Relaxed surfaces of Ba2AuP (Fm-3m)

Miller indices refer to the conventional cell with roughly a = 7.8 Å. A slab's termination, or an adsorbate's site, needn't be the most stable one. Unless it was free, the lattice is the bulk crystal's, which may come from another functional.

A (111) slab (6 Au, 12 Ba and 6 P atoms), relaxed in r2SCAN+rVV10:
24
Lattice="5.5323 0 0 0 9.5822 0 0 0 29.3513" pbc="T T F"
Au 0 9.567 7.941
Ba 2.766 8.137 8.939
Ba 0 3.058 9.062
P 0 6.282 10.115
P 2.766 1.675 10.217
Ba 0 9.546 11.285
Ba 2.766 4.818 11.357
Au 2.766 8.003 12.335
Au 0 3.174 12.382
Ba 0 6.378 13.549
Ba 2.766 1.605 13.558
P 0 0 14.676
P 2.766 4.791 14.676
Ba 0 3.204 15.802
Ba 2.766 7.978 15.793
Au 2.766 1.579 17.017
Au 0 6.408 16.969
Ba 2.766 4.764 17.995
Ba 0 0.037 18.066
P 2.766 7.908 19.134
P 0 3.3 19.237
Ba 0 6.525 20.289
Ba 2.766 1.446 20.413
Au 0 0.015 21.41

A (111) slab (3 Au, 6 Ba and 3 P atoms), relaxed in r2SCAN+rVV10 with the first 4 atoms held:
12
Lattice="5.5323 0 0 -2.7661 4.7911 0 0 0 28.222" pbc="T T F"
Au 0 3.194 12.417
Ba 2.766 1.597 13.546
P 0 0 14.676
Ba 0 3.194 15.805
Au 0 0 7.962
Ba 0 3.194 8.815
P 2.766 1.597 10.354
Ba 0 0 11.212
Au 2.766 1.597 16.97
Ba 0 0 17.928
P 0 3.194 19.428
Ba 2.766 1.597 20.218

A (321) slab (10 Au, 20 Ba and 10 P atoms), relaxed in r2SCAN+rVV10:
40
Lattice="9.5822 0 0 3.1941 11.9511 0 0 0 25.2095" pbc="T T F"
Au 7.706 10.095 7.467
Ba 2.771 1.128 7.853
Ba 9.496 6.809 7.889
P 1.253 3.836 8.306
Ba 7.887 3.138 8.916
Ba 4.918 9.016 8.946
Au 9.526 0.049 8.981
P 6.6 6.201 9.142
Ba 3.444 5.408 9.877
Ba 9.561 11.241 9.92
Au 4.859 2.311 9.988
P 11.285 8.414 10.015
Au 9.762 5.103 10.759
P 6.362 11.187 10.809
Ba 1.514 2.107 11.225
Ba 8.088 7.956 11.338
P 7.837 1.682 12.009
Au 4.78 7.659 12.017
Ba 6.481 4.725 12.121
Ba 3.139 10.737 12.126
Ba 4.698 1.25 13.089
Ba 11.234 7.189 13.083
P 3.342 4.293 13.201
Au 9.594 10.268 13.192
Ba 6.286 9.971 13.871
Ba 9.666 3.868 13.985
P 8.012 6.739 14.4
Au 1.418 0.873 14.451
Au 6.32 3.665 15.221
P 3.089 9.513 15.194
Ba 7.736 0.568 15.333
Ba 4.812 6.686 15.289
P 7.773 11.725 16.068
Au 1.653 5.926 16.228
Ba 3.292 2.837 16.294
Ba 9.455 8.91 16.263
P 9.926 2.14 16.904
Ba 4.877 11.117 17.321
Ba 8.408 4.847 17.356
Au 6.667 7.832 17.743

A (331) slab (14 Au, 28 Ba and 14 P atoms), relaxed in r2SCAN+rVV10:
56
Lattice="11.0646 0 0 2.7661 12.0573 0 0 0 28.3644" pbc="T T F"
Au 11.063 0.055 7.847
Ba 5.442 10.376 8.439
Ba 11.153 10.372 8.442
P 8.298 8.56 8.904
P 2.767 8.405 8.977
Ba 5.543 6.548 9.183
Ba 11.054 6.535 9.178
Au 2.77 4.493 9.666
Au 8.294 4.475 9.663
Ba 11.077 2.409 10.028
Ba 5.522 2.468 10.147
P 2.845 0.596 10.713
P 8.218 0.612 10.702
Ba 2.761 10.837 11.129
Ba 8.303 10.75 11.259
Au 5.501 8.922 11.429
Au 11.096 8.909 11.43
Ba 2.769 6.976 11.917
Ba 8.296 6.994 11.875
P 5.552 5.042 12.236
P 11.045 5.062 12.215
Ba 2.745 3.207 12.805
Ba 8.319 3.194 12.803
Au 5.528 1.34 13.287
Au 11.069 1.321 13.282
Ba 5.532 11.446 13.827
Ba 11.065 11.447 13.824
P 2.764 9.56 14.134
P 8.3 9.478 14.23
Ba 5.532 7.592 14.537
Ba 11.064 7.591 14.54
Au 2.77 5.64 15.078
Au 8.294 5.659 15.083
Ba 5.554 3.774 15.56
Ba 11.044 3.786 15.562
P 2.747 1.939 16.128
P 8.318 1.919 16.149
Ba 5.529 0.004 16.448
Ba 2.768 12.044 16.489
Au 5.563 10.116 16.935
Au 11.033 10.128 16.934
Ba 2.762 8.287 17.105
Ba 8.304 8.201 17.235
P 5.453 6.385 17.651
P 11.145 6.368 17.662
Ba 2.776 4.513 18.218
Ba 8.286 4.571 18.337
Au 5.528 2.487 18.698
Au 11.069 2.506 18.701
Ba 2.756 0.432 19.182
Ba 8.309 0.446 19.186
P 8.297 10.633 19.387
P 2.767 10.478 19.46
Ba 5.623 8.662 19.926
Ba 10.976 8.666 19.922
Au 8.3 6.926 20.517

A (110) slab (6 Au, 12 Ba and 6 P atoms), relaxed in r2SCAN+rVV10:
24
Lattice="5.5323 0 0 0 7.8238 0 0 0 29.6307" pbc="T T F"
Au 0 0 7.882
Ba 2.766 2.019 7.92
Ba 2.766 5.805 7.92
P 0 3.912 8.087
P 2.766 0 10.567
Au 2.766 3.912 10.622
Ba 0 1.933 10.683
Ba 0 5.891 10.683
Ba 2.766 1.954 13.405
Ba 2.766 5.869 13.405
Au 0 0 13.479
P 0 3.912 13.472
P 2.766 0 16.159
Ba 0 1.958 16.226
Au 2.766 3.912 16.152
Ba 0 5.866 16.226
Ba 2.766 1.979 18.948
Ba 2.766 5.845 18.948
Au 0 0 19.008
P 0 3.912 19.064
P 2.766 0 21.544
Ba 0 1.893 21.711
Au 2.766 3.912 21.748
Ba 0 5.931 21.711

A (211) slab (7 Au, 14 Ba and 7 P atoms), relaxed in r2SCAN+rVV10:
28
Lattice="5.5323 0 0 0 13.5513 0 0 0 25.3822" pbc="T T F"
Au 2.766 4.101 7.767
Ba 2.766 0.511 7.876
Ba 2.766 7.703 7.933
P 2.766 11.01 8.205
Ba 0 3.556 9.444
Ba 0 10.317 9.432
Au 0 0.246 9.536
P 0 6.824 9.488
Au 2.766 9.066 10.898
P 2.766 2.251 10.99
Ba 2.766 5.697 11.171
Ba 2.766 12.441 11.26
Ba 0 7.937 12.608
Au 0 4.517 12.691
P 0 11.293 12.691
Ba 0 1.097 12.775
Ba 2.766 10.144 14.122
Ba 2.766 3.337 14.211
P 2.766 6.784 14.392
Au 2.766 13.519 14.484
Au 0 8.788 15.846
P 0 2.21 15.894
Ba 0 5.478 15.938
Ba 0 12.269 15.95
P 2.766 11.575 17.177
Ba 2.766 1.331 17.449
Ba 2.766 8.523 17.506
Au 2.766 4.934 17.616
